Relaxed structures from a DFT study of BC adsorbed on Al/Ni-terminated NiAl(110)

They can include metastable forms and reference structures, such as a clean host or a free molecule. Learned potentials proposed many of the starting structures, and made any amorphous part.

A slab (Al32BCNi32), relaxed in rev-vdW-DF2 with the first 32 atoms held:
66
Lattice="9.9787 0 0 -3.3262 9.408 0 0 0 20" pbc="T T F"
Ni 0 0 6
Al 2.495 0 6
Ni 4.989 0 6
Al 7.484 0 6
Al -0.832 2.352 6
Ni 1.663 2.352 6
Al 4.158 2.352 6
Ni 6.652 2.352 6
Ni -1.663 4.704 6
Al 0.832 4.704 6
Ni 3.326 4.704 6
Al 5.821 4.704 6
Al -2.495 7.056 6
Ni 0 7.056 6
Al 2.495 7.056 6
Ni 4.989 7.056 6
Al 0.832 1.176 8.037
Ni 3.326 1.176 8.037
Al 5.821 1.176 8.037
Ni 8.316 1.176 8.037
Ni 0 3.528 8.037
Al 2.495 3.528 8.037
Ni 4.989 3.528 8.037
Al 7.484 3.528 8.037
Al -0.832 5.88 8.037
Ni 1.663 5.88 8.037
Al 4.158 5.88 8.037
Ni 6.653 5.88 8.037
Ni -1.663 8.232 8.037
Al 0.832 8.232 8.037
Ni 3.326 8.232 8.037
Al 5.821 8.232 8.037
Ni 6.659 2.336 10.034
Ni 3.327 4.702 10.016
Al 5.828 4.678 10.03
Al -2.463 7.049 10.042
Al 2.494 7.045 10.031
Ni 5.006 7.014 10.012
Ni 0.013 7.077 10.032
Al 4.144 9.364 9.994
Al 2.515 0.017 10.059
Ni 5.017 0.022 10.072
Al -0.82 2.341 10.143
Al 4.171 2.346 10.05
Ni 1.67 2.359 10.053
Al 0.835 4.709 10.062
Ni 8.328 4.663 10.063
Ni -3.308 9.399 10.066
Ni 4.959 3.526 11.94
Ni 6.67 5.859 11.928
Ni 3.314 8.156 11.944
Ni 8.367 0.746 11.962
Ni 3.378 1.191 12.004
Ni 1.696 5.908 11.979
Ni -1.609 8.265 11.98
Ni 0.105 3.656 12.118
Al 0.854 1.216 12.199
Al 2.534 3.548 12.189
Al 7.424 3.645 12.184
Al -0.807 5.927 12.172
Al 4.173 5.854 12.17
Al 5.904 8.05 12.168
Al 0.869 8.247 12.195
Al 5.905 1.225 12.391
B 8.946 2.355 13.093
C 7.566 1.91 13.291

A slab (Al32BCNi32), relaxed in rev-vdW-DF2 with the first 32 atoms held:
66
Lattice="9.9787 0 0 -3.3262 9.408 0 0 0 20" pbc="T T F"
Ni 0 0 6
Al 2.495 0 6
Ni 4.989 0 6
Al 7.484 0 6
Al -0.832 2.352 6
Ni 1.663 2.352 6
Al 4.158 2.352 6
Ni 6.652 2.352 6
Ni -1.663 4.704 6
Al 0.832 4.704 6
Ni 3.326 4.704 6
Al 5.821 4.704 6
Al -2.495 7.056 6
Ni 0 7.056 6
Al 2.495 7.056 6
Ni 4.989 7.056 6
Al 0.832 1.176 8.037
Ni 3.326 1.176 8.037
Al 5.821 1.176 8.037
Ni 8.316 1.176 8.037
Ni 0 3.528 8.037
Al 2.495 3.528 8.037
Ni 4.989 3.528 8.037
Al 7.484 3.528 8.037
Al -0.832 5.88 8.037
Ni 1.663 5.88 8.037
Al 4.158 5.88 8.037
Ni 6.653 5.88 8.037
Ni -1.663 8.232 8.037
Al 0.832 8.232 8.037
Ni 3.326 8.232 8.037
Al 5.821 8.232 8.037
Al 4.156 2.337 10.035
Ni 6.67 2.309 10.015
Al -0.803 2.355 10.046
Ni 1.672 2.375 10.028
Al 5.799 4.657 9.986
Ni 5.003 7.041 10.043
Ni -3.317 9.386 10.047
Ni 1.668 9.4 10.018
Al 4.164 9.381 10.036
Al 2.497 0.001 10.071
Ni -1.642 4.707 10.059
Al 0.848 4.72 10.052
Ni 3.345 4.727 10.081
Al -2.486 7.053 10.123
Ni -0.001 7.057 10.062
Al 2.51 7.053 10.07
Ni 8.345 1.15 11.934
Ni 4.986 3.45 11.948
Ni 6.687 5.459 11.939
Ni 3.358 1.194 11.983
Ni 0.04 3.59 11.986
Ni 1.674 5.883 12.007
Ni 3.349 8.217 11.977
Al 5.829 8.341 12.15
Al 5.842 1.141 12.168
Al 0.859 1.255 12.169
Al 7.558 3.349 12.168
Al 2.525 3.537 12.195
Al -0.857 5.94 12.22
Al 0.895 8.252 12.185
Ni -1.543 8.384 12.155
Al 4.217 5.892 12.359
C 7.303 7.078 12.99
B 6.002 6.566 13.421

A slab (Al32BCNi32), relaxed in rev-vdW-DF2 with the first 32 atoms held:
66
Lattice="9.9787 0 0 -3.3262 9.408 0 0 0 20" pbc="T T F"
Ni 0 0 6
Al 2.495 0 6
Ni 4.989 0 6
Al 7.484 0 6
Al -0.832 2.352 6
Ni 1.663 2.352 6
Al 4.158 2.352 6
Ni 6.652 2.352 6
Ni -1.663 4.704 6
Al 0.832 4.704 6
Ni 3.326 4.704 6
Al 5.821 4.704 6
Al -2.495 7.056 6
Ni 0 7.056 6
Al 2.495 7.056 6
Ni 4.989 7.056 6
Al 0.832 1.176 8.037
Ni 3.326 1.176 8.037
Al 5.821 1.176 8.037
Ni 8.316 1.176 8.037
Ni 0 3.528 8.037
Al 2.495 3.528 8.037
Ni 4.989 3.528 8.037
Al 7.484 3.528 8.037
Al -0.832 5.88 8.037
Ni 1.663 5.88 8.037
Al 4.158 5.88 8.037
Ni 6.653 5.88 8.037
Ni -1.663 8.232 8.037
Al 0.832 8.232 8.037
Ni 3.326 8.232 8.037
Al 5.821 8.232 8.037
Ni 4.97 0.002 10.015
Al 7.457 0.019 10.046
Ni 1.663 2.343 10.022
Al 4.154 2.355 10.044
Ni 6.643 2.369 10.015
Al 9.145 2.352 10.007
Al 0.852 4.689 10.046
Ni 3.335 4.708 10.022
Al 2.494 7.059 10.008
Ni -1.633 4.73 10.065
Al 5.835 4.732 10.071
Ni -0.014 7.019 10.065
Al -2.496 7.057 10.147
Ni 5.003 7.1 10.066
Al -0.854 9.386 10.071
Ni 6.615 9.381 10.066
Ni 8.286 1.261 11.932
Ni 0.02 3.438 11.934
Ni 1.754 5.891 11.934
Ni 3.236 8.232 11.932
Ni 3.33 1.19 11.963
Ni 4.977 3.519 11.963
Al 0.825 1.172 12.149
Al 7.481 3.521 12.14
Ni 6.6 5.798 12.136
Al 4.16 5.887 12.148
Al 0.837 8.236 12.14
Ni -1.601 8.311 12.137
Al 5.805 1.187 12.158
Al 2.502 3.523 12.165
Al -0.603 5.717 12.263
Al 5.599 8.389 12.265
C -1.895 6.633 13.293
B 6.938 7.444 13.46

A slab (Al32BCNi32), relaxed in rev-vdW-DF2 with the first 32 atoms held:
66
Lattice="9.9787 0 0 -3.3262 9.408 0 0 0 20" pbc="T T F"
Ni 0 0 6
Al 2.495 0 6
Ni 4.989 0 6
Al 7.484 0 6
Al -0.832 2.352 6
Ni 1.663 2.352 6
Al 4.158 2.352 6
Ni 6.652 2.352 6
Ni -1.663 4.704 6
Al 0.832 4.704 6
Ni 3.326 4.704 6
Al 5.821 4.704 6
Al -2.495 7.056 6
Ni 0 7.056 6
Al 2.495 7.056 6
Ni 4.989 7.056 6
Al 0.832 1.176 8.037
Ni 3.326 1.176 8.037
Al 5.821 1.176 8.037
Ni 8.316 1.176 8.037
Ni 0 3.528 8.037
Al 2.495 3.528 8.037
Ni 4.989 3.528 8.037
Al 7.484 3.528 8.037
Al -0.832 5.88 8.037
Ni 1.663 5.88 8.037
Al 4.158 5.88 8.037
Ni 6.653 5.88 8.037
Ni -1.663 8.232 8.037
Al 0.832 8.232 8.037
Ni 3.326 8.232 8.037
Al 5.821 8.232 8.037
Al 7.485 0.009 10.045
Ni 9.975 0.003 10.036
Al 9.139 2.349 10.045
Ni 1.677 2.369 10.044
Ni -1.661 4.707 10.033
Ni 3.321 4.708 10.024
Ni 4.978 7.037 10.044
Al -2.49 7.068 10.03
Al -0.841 9.399 10.03
Ni 1.661 9.405 10.033
Al 4.166 2.36 10.078
Ni 6.621 2.374 10.089
Al 0.834 4.712 10.069
Al 5.817 4.694 10.078
Ni 0.018 7.043 10.07
Al 2.488 7.051 10.069
Ni 3.296 1.101 11.943
Ni 6.713 5.933 11.943
Ni 8.316 1.176 11.982
Ni -0.035 3.501 11.964
Ni -1.669 8.236 11.973
Ni 3.34 8.274 11.964
Al 2.43 3.4 12.14
Ni 5.043 3.49 12.124
Ni 1.558 5.955 12.075
Al 4.257 5.983 12.14
Al 0.812 1.154 12.181
Al 5.823 1.151 12.163
Al 7.508 3.534 12.163
Al -0.86 5.882 12.172
Al 0.82 8.258 12.172
Al 5.836 8.258 12.181
C 3.841 4.34 13.32
B 2.681 5.16 13.433
